Relaxed structures: Pnma NiSi(001) on P-4m2 InGaP2(100) [zincblende (110)]

4 cells of NiSi(001) on 3 of InGaP2(100), with [010] along [011]; the film is strained by +4.6% and −4.1% in the plane and −1.0% along its normal. The learned potential PET-MAD placed the film on the substrate, for up to three pairs of terminations. DFT then relaxed up to 6 Å on each side of the interface, with the rest of the substrate held and the rest of the film rigid, and the same atoms of each slab alone.

The interface (18 Ga, 18 In, 40 Ni, 36 P and 40 Si atoms), relaxed in r2SCAN+rVV10:
152
Lattice="3.9847 5.7092 0 -7.9693 5.7092 0 0 0 50.4" pbc="T T F"
P -0.005 1.449 7.119
P -3.989 7.159 7.119
P -0.005 7.159 7.119
Ga -1.996 2.497 7.814
Ga -5.981 8.206 7.814
Ga -1.996 8.206 7.814
In 0.002 0.016 9.256
In -3.983 5.725 9.256
In 0.002 5.725 9.256
P -1.992 4.179 9.431
P 1.992 4.179 9.431
P -1.992 9.888 9.431
P 0.002 1.523 11.34
P -3.983 7.232 11.34
P 0.002 7.232 11.34
Ga -1.99 2.837 11.405
Ga -5.975 8.547 11.405
Ga -1.99 8.547 11.405
In 0 0 13.363
P -1.992 4.161 13.363
P 1.992 4.161 13.363
In -3.985 5.709 13.363
In 0 5.709 13.363
P -1.992 9.87 13.363
P 0 1.548 15.355
Ga -1.992 2.855 15.355
Ga 1.992 2.855 15.355
P -3.985 7.257 15.355
P 0 7.257 15.355
Ga -1.992 8.564 15.355
In 0 0 17.348
P -1.992 4.161 17.348
P 1.992 4.161 17.348
In -3.985 5.709 17.348
In 0 5.709 17.348
P -1.992 9.87 17.348
P 0 1.548 19.34
Ga -1.992 2.855 19.34
Ga 1.992 2.855 19.34
P -3.985 7.257 19.34
P 0 7.257 19.34
Ga -1.992 8.564 19.34
In 0 0 21.332
P -1.992 4.161 21.332
P 1.992 4.161 21.332
In -3.985 5.709 21.332
In 0 5.709 21.332
P -1.992 9.87 21.332
P 0 1.548 23.325
Ga -1.992 2.855 23.325
Ga 1.992 2.855 23.325
P -3.985 7.257 23.325
P 0 7.257 23.325
Ga -1.992 8.564 23.325
P -1.99 9.905 25.245
In 0 0.031 25.344
P 2.005 4.177 25.288
In -3.951 5.682 25.273
In -0.009 5.693 25.335
P -1.987 4.117 25.378
Ga -1.937 8.526 27.133
P -3.953 7.314 27.195
P 0.015 1.6 27.327
Ga 2.012 2.898 27.278
P -0.002 7.219 27.347
Ga -2.014 2.837 27.441
P -1.979 9.973 28.962
In -3.859 5.654 29.051
P 1.956 4.389 29.157
In -7.789 5.94 29.445
P -1.935 3.96 29.562
In -0.266 5.994 29.577
Si 1.027 3.385 30.899
Si -1.529 9.354 31.069
Si -3.365 6.621 31.369
Ni -3.293 4.189 31.575
Ni 2.898 4.437 31.568
Ni 0.671 1.334 31.689
Ni -1.048 3.214 31.651
Ni -1.196 7.19 31.707
Si 2.446 6.72 31.942
Ni 0.622 5.444 32.102
Ni -5.202 5.637 32.289
Ni -3.184 8.59 32.417
Si -5.391 7.955 32.616
Si -1.54 5.177 32.761
Si 0.577 7.994 32.804
Si -3.362 10.835 32.851
Si 2.076 4.686 33.736
Si -0.027 1.937 33.776
Si -3.873 4.688 33.781
Si -1.847 7.552 33.874
Ni -0.139 4.18 34.33
Ni -4.129 7.024 34.345
Ni 1.847 6.936 34.388
Ni -2.107 9.869 34.426
Ni 1.838 2.737 34.94
Ni -2.14 5.561 35.018
Ni 3.846 5.567 35.034
Ni -0.088 8.451 35.036
Si -1.851 3.246 35.527
Si -5.872 6.15 35.529
Si -3.897 8.965 35.53
Si 0.1 6.097 35.565
Si 0.532 3.667 36.574
Si -3.452 6.521 36.574
Si 2.525 6.521 36.574
Si -1.46 9.376 36.574
Ni 0.773 1.352 37.112
Ni -3.212 4.207 37.112
Ni 2.765 4.207 37.112
Ni -1.22 7.061 37.112
Ni -1.219 2.779 37.769
Ni -5.204 5.634 37.769
Ni 0.773 5.634 37.769
Ni -3.212 8.488 37.769
Si -1.46 5.094 38.308
Si -5.444 7.948 38.308
Si 0.533 7.948 38.308
Si -3.452 10.803 38.308
Si 0.119 1.831 39.316
Si -3.866 4.685 39.316
Si 2.111 4.685 39.316
Si -1.874 7.54 39.316
Ni -0.115 4.143 39.835
Ni -4.1 6.997 39.835
Ni 1.877 6.997 39.835
Ni -2.107 9.852 39.835
Ni 1.858 2.726 40.506
Ni -2.127 5.581 40.506
Ni 3.85 5.581 40.506
Ni -0.135 8.435 40.506
Si -1.905 3.283 40.949
Si -5.889 6.137 40.949
Si 0.088 6.137 40.949
Si -3.897 8.992 40.949
Si 0.516 3.68 42.103
Si -3.469 6.535 42.103
Si 2.508 6.535 42.103
Si -1.477 9.39 42.103
Ni 0.7 1.407 42.485
Ni -3.284 4.262 42.485
Ni 2.693 4.262 42.485
Ni -1.292 7.116 42.485
Ni -1.313 2.851 43.124
Ni -5.298 5.706 43.124
Ni 0.679 5.706 43.124
Ni -3.306 8.561 43.124
Si -1.473 5.106 43.37
Si -5.458 7.96 43.37
Si 0.519 7.96 43.37
Si -3.466 10.815 43.37

The strained slab of Pnma NiSi(001) alone (40 Ni and 40 Si atoms), relaxed in r2SCAN+rVV10:
80
Lattice="3.9847 5.7092 0 -7.9693 5.7092 0 0 0 25.6" pbc="T T F"
Si 0.572 3.64 6.742
Si -3.413 6.495 6.742
Si 2.564 6.495 6.742
Si -1.421 9.349 6.742
Ni 0.726 1.389 7.048
Ni -3.259 4.244 7.048
Ni 2.718 4.244 7.048
Ni -1.267 7.098 7.048
Ni -1.244 2.8 7.67
Ni -5.229 5.655 7.67
Ni 0.748 5.655 7.67
Ni -3.237 8.51 7.67
Si -1.442 5.084 8.085
Si -5.427 7.939 8.085
Si 0.55 7.939 8.085
Si -3.435 10.793 8.085
Si 0.11 1.835 9.192
Si -3.875 4.689 9.192
Si 2.102 4.689 9.192
Si -1.883 7.544 9.192
Ni -0.132 4.149 9.71
Ni -4.117 7.003 9.71
Ni 1.86 7.003 9.71
Ni -2.125 9.858 9.71
Ni 1.867 2.717 10.38
Ni -2.117 5.571 10.38
Ni 3.86 5.571 10.38
Ni -0.125 8.426 10.38
Si -1.865 3.247 10.91
Si -5.85 6.101 10.91
Si 0.127 6.101 10.91
Si -3.857 8.956 10.91
Si 0.545 3.661 11.933
Si -3.44 6.516 11.933
Si 2.537 6.516 11.933
Si -1.447 9.371 11.933
Ni 0.785 1.347 12.47
Ni -3.199 4.201 12.47
Ni 2.778 4.201 12.47
Ni -1.207 7.056 12.47
Ni -1.207 2.774 13.128
Ni -5.191 5.628 13.128
Ni 0.786 5.628 13.128
Ni -3.199 8.483 13.128
Si -1.447 5.088 13.666
Si -5.431 7.943 13.666
Si 0.545 7.943 13.666
Si -3.439 10.798 13.666
Si 0.131 1.825 14.675
Si -3.853 4.68 14.675
Si 2.124 4.68 14.675
Si -1.861 7.535 14.675
Ni -0.102 4.138 15.194
Ni -4.087 6.992 15.194
Ni 1.89 6.992 15.194
Ni -2.095 9.847 15.194
Ni 1.87 2.721 15.864
Ni -2.114 5.575 15.864
Ni 3.863 5.575 15.864
Ni -0.122 8.43 15.864
Si -1.892 3.277 16.307
Si -5.877 6.132 16.307
Si 0.1 6.132 16.307
Si -3.885 8.987 16.307
Si 0.528 3.675 17.461
Si -3.456 6.53 17.461
Si 2.521 6.53 17.461
Si -1.464 9.384 17.461
Ni 0.713 1.402 17.843
Ni -3.272 4.256 17.843
Ni 2.705 4.256 17.843
Ni -1.279 7.111 17.843
Ni -1.301 2.846 18.482
Ni -5.285 5.701 18.482
Ni 0.692 5.701 18.482
Ni -3.293 8.555 18.482
Si -1.46 5.1 18.729
Si -5.445 7.955 18.729
Si 0.532 7.955 18.729
Si -3.453 10.809 18.729

The interface (18 Ga, 18 In, 40 Ni, 36 P and 40 Si atoms), relaxed in r2SCAN+rVV10:
152
Lattice="3.9847 5.7092 0 -7.9693 5.7092 0 0 0 50.4" pbc="T T F"
P -1.998 3.951 7.192
P 1.987 3.951 7.192
P -1.998 9.66 7.192
In -3.991 5.305 7.758
In -0.006 5.305 7.758
In -3.991 11.014 7.758
P 0.001 1.534 9.331
Ga -1.99 2.845 9.302
P -3.984 7.243 9.331
P 0.001 7.243 9.331
Ga -5.975 8.554 9.302
Ga -1.99 8.554 9.302
P -1.993 4.134 11.331
P 1.992 4.134 11.331
P -1.993 9.843 11.331
In -3.984 5.697 11.363
In 0.001 5.697 11.363
In -3.984 11.406 11.363
P 0 1.548 13.332
Ga -1.992 2.855 13.332
Ga 1.992 2.855 13.332
P -3.985 7.257 13.332
P 0 7.257 13.332
Ga -1.992 8.564 13.332
In 0 0 15.325
P -1.992 4.161 15.325
P 1.992 4.161 15.325
In -3.985 5.709 15.325
In 0 5.709 15.325
P -1.992 9.87 15.325
P 0 1.548 17.317
Ga -1.992 2.855 17.317
Ga 1.992 2.855 17.317
P -3.985 7.257 17.317
P 0 7.257 17.317
Ga -1.992 8.564 17.317
In 0 0 19.309
P -1.992 4.161 19.309
P 1.992 4.161 19.309
In -3.985 5.709 19.309
In 0 5.709 19.309
P -1.992 9.87 19.309
P 0 1.548 21.302
Ga -1.992 2.855 21.302
Ga 1.992 2.855 21.302
P -3.985 7.257 21.302
P 0 7.257 21.302
Ga -1.992 8.564 21.302
In 0 0 23.294
P -1.992 4.161 23.294
P 1.992 4.161 23.294
In -3.985 5.709 23.294
In 0 5.709 23.294
P -1.992 9.87 23.294
Ga -1.962 2.816 25.2
P 0.013 7.288 25.248
Ga 1.968 2.831 25.296
P -3.991 7.275 25.283
Ga -1.991 8.575 25.297
P -0.003 1.474 25.371
P -1.981 4.285 27.017
In 0.093 5.666 27.155
P 1.976 4.047 27.341
In -4.007 5.755 27.296
P -1.982 9.86 27.314
In -4.035 11.342 27.438
Ga -1.851 2.938 28.864
P 0.186 7.315 29.044
P -4.003 7.393 29.285
Ga -1.602 8.79 29.416
P -0.084 1.421 29.487
Ga 1.72 3.026 29.549
Si -4.86 6.196 30.933
Si -1.19 3.7 31.04
Si 0.731 6.527 31.056
Ni -2.914 7.268 31.48
Ni -1.028 1.317 31.571
Ni -5.133 4.104 31.561
Ni 1.003 4.283 31.564
Si -3.358 9.498 31.807
Ni -6.811 5.92 32.081
Ni -5.181 8.263 32.068
Ni -2.96 2.796 32.274
Ni -0.992 5.647 32.276
Si -3.192 5.071 32.54
Si 0.64 2.345 32.732
Si 2.752 5.104 32.73
Si -1.135 7.893 32.73
Si -5.675 4.715 33.737
Si -3.691 7.551 33.676
Si -1.657 1.818 33.752
Si 0.353 4.695 33.768
Ni -1.915 4.166 34.294
Ni -5.896 7.022 34.29
Ni -3.88 9.848 34.314
Ni 0.101 6.998 34.356
Ni -3.899 5.596 34.893
Ni 0.087 2.721 34.971
Ni 2.107 5.566 34.982
Ni -1.916 8.413 34.951
Si -3.658 3.284 35.46
Si -7.615 6.117 35.481
Si -1.668 6.102 35.475
Si -5.64 8.955 35.485
Si -1.233 3.671 36.509
Si -5.217 6.525 36.509
Si 0.76 6.525 36.509
Si -3.225 9.38 36.509
Ni -0.992 1.356 37.047
Ni -4.977 4.211 37.047
Ni 1 4.211 37.047
Ni -2.985 7.066 37.047
Ni -2.984 2.783 37.704
Ni -6.969 5.638 37.704
Ni -0.992 5.638 37.704
Ni -4.976 8.492 37.704
Si 0.76 2.243 38.243
Si -3.224 5.098 38.243
Si 2.752 5.098 38.243
Si -1.232 7.953 38.243
Si -1.646 1.835 39.251
Si -5.631 4.69 39.251
Si 0.346 4.69 39.251
Si -3.639 7.544 39.251
Ni -1.88 4.147 39.77
Ni -5.865 7.002 39.77
Ni 0.112 7.002 39.77
Ni -3.872 9.856 39.77
Ni 0.093 2.73 40.441
Ni -3.892 5.585 40.441
Ni 2.085 5.585 40.441
Ni -1.9 8.439 40.441
Si -3.67 3.287 40.884
Si -7.654 6.141 40.884
Si -1.677 6.141 40.884
Si -5.662 8.996 40.884
Si -1.249 3.685 42.037
Si -5.234 6.539 42.037
Si 0.743 6.539 42.037
Si -3.242 9.394 42.037
Ni -1.065 1.411 42.419
Ni -5.049 4.266 42.419
Ni 0.928 4.266 42.419
Ni -3.057 7.121 42.419
Ni -3.078 2.856 43.059
Ni -7.063 5.71 43.059
Ni -1.086 5.71 43.059
Ni -5.071 8.565 43.059
Si 0.747 2.255 43.305
Si -3.238 5.11 43.305
Si 2.739 5.11 43.305
Si -1.246 7.964 43.305
